Relaxed surfaces of InN7Y7 (I4/mmm)

Miller indices refer to the conventional cell with roughly a = 3.5 Å, c = 79.1 Å. A slab's termination, or an adsorbate's site, needn't be the most stable one. Unless it was free, the lattice is the bulk crystal's, which may come from another functional.

A (001) slab (2 In, 14 N and 14 Y atoms), relaxed in r2SCAN:
30
Lattice="3.4509 0 0 0 3.4509 0 0 0 51.852" pbc="T T F"
In 0 0 7.651
N 0 0 10.073
Y 1.725 1.725 10.052
N 1.725 1.725 12.414
Y 0 0 12.465
N 0 0 14.892
Y 1.725 1.725 14.914
N 1.725 1.725 17.339
Y 0 0 17.359
N 0 0 19.794
Y 1.725 1.725 19.806
N 1.725 1.725 22.247
Y 0 0 22.254
N 0 0 24.7
Y 1.725 1.725 24.702
Y 0 0 27.15
N 1.725 1.725 27.152
N 0 0 29.605
Y 1.725 1.725 29.598
Y 0 0 32.046
N 1.725 1.725 32.058
N 0 0 34.513
Y 1.725 1.725 34.493
Y 0 0 36.939
N 1.725 1.725 36.96
N 0 0 39.438
Y 1.725 1.725 39.387
Y 0 0 41.8
N 1.725 1.725 41.779
In 1.725 1.725 44.201

A (116) slab (10 In, 70 N and 70 Y atoms), relaxed in r2SCAN:
150
Lattice="4.8802 0 0 0 40.3907 0 0 0 31.5235" pbc="T T F"
In 0 1.755 7.766
Y 2.44 4.117 8.236
N 0 4.073 8.281
Y 0 6.428 8.614
N 2.44 6.353 8.63
Y 2.44 8.811 9.046
N 0 8.771 9.079
Y 0 11.184 9.475
N 2.44 11.152 9.509
N 0 13.544 9.948
Y 2.44 13.565 9.909
In 2.44 1.28 10.12
Y 0 15.946 10.342
N 2.44 15.932 10.384
N 2.44 3.671 10.522
Y 0 3.622 10.554
N 0 18.322 10.818
Y 2.44 18.33 10.776
N 0 5.963 10.938
Y 2.44 5.986 10.983
Y 0 20.715 11.209
N 2.44 20.713 11.252
Y 0 8.366 11.396
N 2.44 8.368 11.366
Y 2.44 23.102 11.643
N 0 23.107 11.687
N 0 10.746 11.805
Y 2.44 10.75 11.83
Y 0 25.489 12.078
N 2.44 25.502 12.124
N 2.44 13.131 12.24
Y 0 13.131 12.264
In 0 0.83 12.439
Y 2.44 27.879 12.519
N 0 27.904 12.564
N 0 15.516 12.676
Y 2.44 15.515 12.697
Y 2.44 3.142 12.924
N 0 3.213 12.921
Y 0 30.263 12.967
N 2.44 30.297 13.014
Y 0 17.899 13.13
N 2.44 17.902 13.11
N 2.44 5.51 13.348
Y 0 5.533 13.36
Y 2.44 32.662 13.43
N 0 20.29 13.543
N 0 32.73 13.477
Y 2.44 20.285 13.563
N 0 7.918 13.802
Y 2.44 7.922 13.803
Y 0 34.969 13.94
Y 0 22.671 13.996
N 2.44 22.679 13.976
N 2.44 35.003 13.984
Y 0 10.302 14.242
N 2.44 10.293 14.239
N 0 25.067 14.411
Y 2.44 25.058 14.431
In 2.44 37.384 14.445
N 0 12.68 14.677
Y 2.44 12.686 14.678
In 2.44 0.224 14.789
N 2.44 27.455 14.848
Y 0 27.443 14.87
Y 0 15.07 15.112
N 2.44 15.065 15.111
Y 0 2.707 15.263
N 2.44 2.781 15.305
N 0 29.835 15.291
Y 2.44 29.83 15.316
N 0 17.454 15.545
Y 2.44 17.455 15.545
Y 2.44 5.09 15.737
N 0 5.053 15.768
Y 0 32.205 15.787
N 2.44 32.242 15.756
Y 0 19.84 15.978
N 2.44 19.841 15.978
Y 0 7.465 16.208
N 2.44 7.46 16.232
N 0 34.514 16.219
Y 2.44 34.588 16.261
N 0 22.23 16.412
Y 2.44 22.225 16.411
N 0 9.84 16.676
Y 2.44 9.852 16.653
In 0 37.071 16.735
Y 0 24.609 16.845
N 2.44 24.615 16.846
Y 0 12.237 17.092
N 2.44 12.228 17.113
In 0 40.302 17.078
N 0 27.002 17.285
Y 2.44 26.993 17.282
N 0 2.292 17.54
N 0 14.616 17.547
Y 2.44 14.624 17.527
Y 2.44 2.326 17.583
Y 0 29.373 17.72
N 2.44 29.377 17.722
N 2.44 4.565 18.046
Y 0 17.01 17.96
N 2.44 17.005 17.981
Y 0 4.633 18.093
N 0 31.785 18.176
Y 2.44 31.762 18.164
N 0 19.393 18.414
Y 2.44 19.396 18.393
N 0 6.998 18.509
Y 2.44 7.032 18.557
N 2.44 34.082 18.602
Y 0 34.153 18.6
Y 0 21.78 18.826
N 2.44 21.779 18.848
Y 0 9.416 19.005
N 2.44 9.391 18.959
In 2.44 36.465 19.084
N 0 24.164 19.283
Y 2.44 24.164 19.26
N 0 11.793 19.4
Y 2.44 11.806 19.445
Y 0 26.545 19.693
N 2.44 26.549 19.719
N 2.44 14.188 19.836
Y 0 14.193 19.881
Y 2.44 28.929 20.127
N 0 28.927 20.157
N 0 16.582 20.271
Y 2.44 16.58 20.315
Y 0 31.309 20.541
N 2.44 31.332 20.586
Y 0 18.965 20.748
N 2.44 18.973 20.705
N 0 33.624 21.001
Y 2.44 33.673 20.97
N 0 21.363 21.14
Y 2.44 21.349 21.181
In 0 36.015 21.404
Y 0 23.73 21.615
N 2.44 23.751 21.575
N 0 26.143 22.014
Y 2.44 26.111 22.048
N 2.44 28.524 22.444
Y 0 28.484 22.477
N 0 30.942 22.894
Y 2.44 30.867 22.909
N 2.44 33.222 23.243
Y 0 33.178 23.288
In 2.44 35.54 23.758

A (110) slab (10 In, 70 N and 70 Y atoms), relaxed in r2SCAN:
150
Lattice="4.8802 0 0 -2.4401 39.7218 0 0 0 25.0605" pbc="T T F"
N 2.44 6.405 7.746
Y 0 6.458 7.71
N 0 8.884 7.737
Y 2.44 8.903 7.698
Y 0 11.333 7.69
N 2.44 11.313 7.732
N 0 13.76 7.731
Y 2.44 13.771 7.688
Y 0 16.207 7.688
N 2.44 16.199 7.731
N 0 18.641 7.731
Y 2.44 18.643 7.688
Y 0 21.079 7.688
N 2.44 21.081 7.731
N 0 23.522 7.731
Y 2.44 23.515 7.688
Y 0 25.951 7.688
N 2.44 25.962 7.731
N 0 28.409 7.732
Y 2.44 28.388 7.69
Y 0 30.819 7.698
N 2.44 30.837 7.737
N 0 33.317 7.746
Y 2.44 33.263 7.71
N 0 4.105 7.789
Y 2.44 4.105 7.756
Y 0 35.617 7.756
N 2.44 35.616 7.789
In 0 1.536 8.156
In 2.44 38.186 8.156
In 2.44 1.656 10.112
Y 0 4.039 10.121
N 2.44 4.111 10.081
N 0 6.444 10.079
Y 2.44 6.466 10.11
Y 0 8.898 10.083
N 2.44 8.897 10.06
N 0 11.329 10.059
Y 2.44 11.336 10.079
Y 0 13.771 10.077
N 2.44 13.766 10.057
N 0 16.204 10.057
Y 2.44 16.207 10.077
Y 0 18.643 10.077
N 2.44 18.642 10.058
N 0 21.08 10.058
Y 2.44 21.079 10.077
Y 0 23.515 10.077
N 2.44 23.518 10.057
N 0 25.956 10.057
Y 2.44 25.951 10.077
Y 0 28.386 10.079
N 2.44 28.393 10.059
N 0 30.825 10.06
Y 2.44 30.824 10.083
Y 0 33.255 10.11
N 2.44 33.278 10.079
N 0 35.611 10.081
Y 2.44 35.683 10.121
In 0 38.065 10.112
In 0 1.544 12.53
Y 2.44 4.007 12.53
N 0 4.078 12.53
N 2.44 6.428 12.53
Y 0 6.461 12.53
N 0 8.894 12.53
Y 2.44 8.905 12.53
Y 0 11.337 12.53
N 2.44 11.323 12.53
N 0 13.764 12.53
Y 2.44 13.773 12.53
Y 0 16.208 12.53
N 2.44 16.201 12.53
N 0 18.641 12.53
Y 2.44 18.643 12.53
Y 0 21.078 12.53
N 2.44 21.08 12.53
N 0 23.52 12.53
Y 2.44 23.514 12.53
Y 0 25.948 12.53
N 2.44 25.958 12.53
N 0 28.399 12.53
Y 2.44 28.385 12.53
Y 0 30.817 12.53
N 2.44 30.828 12.53
N 0 33.294 12.53
Y 2.44 33.261 12.53
N 2.44 35.644 12.53
Y 0 35.715 12.53
In 2.44 38.177 12.53
In 2.44 1.656 14.949
Y 0 4.039 14.939
Y 2.44 35.683 14.939
In 0 38.065 14.949
N 2.44 4.111 14.979
N 0 6.444 14.982
Y 2.44 6.466 14.95
Y 0 8.898 14.978
N 2.44 8.897 15.001
N 0 11.329 15.002
Y 2.44 11.336 14.981
Y 0 13.771 14.983
N 2.44 13.766 15.003
N 0 16.204 15.003
Y 2.44 16.207 14.983
Y 0 18.643 14.983
N 2.44 18.642 15.003
N 0 21.08 15.003
Y 2.44 21.079 14.983
Y 0 23.515 14.983
N 2.44 23.518 15.003
N 0 25.956 15.003
Y 2.44 25.951 14.983
Y 0 28.386 14.981
N 2.44 28.393 15.002
N 0 30.825 15.001
Y 2.44 30.824 14.978
Y 0 33.255 14.95
N 2.44 33.278 14.982
N 0 35.611 14.979
In 0 1.536 16.905
In 2.44 38.186 16.905
N 0 4.105 17.271
Y 2.44 4.105 17.304
N 2.44 6.405 17.314
N 0 8.884 17.323
N 2.44 11.313 17.329
N 0 13.76 17.33
N 2.44 16.199 17.329
N 0 18.641 17.329
N 2.44 21.081 17.329
N 0 23.522 17.329
N 2.44 25.962 17.33
N 0 28.409 17.329
N 2.44 30.837 17.323
N 0 33.317 17.314
Y 0 35.617 17.304
N 2.44 35.616 17.271
Y 0 6.458 17.35
Y 2.44 8.903 17.362
Y 0 11.333 17.37
Y 2.44 13.771 17.372
Y 0 16.207 17.372
Y 2.44 18.643 17.372
Y 0 21.079 17.372
Y 2.44 23.515 17.372
Y 0 25.951 17.372
Y 2.44 28.388 17.37
Y 0 30.819 17.362
Y 2.44 33.263 17.35
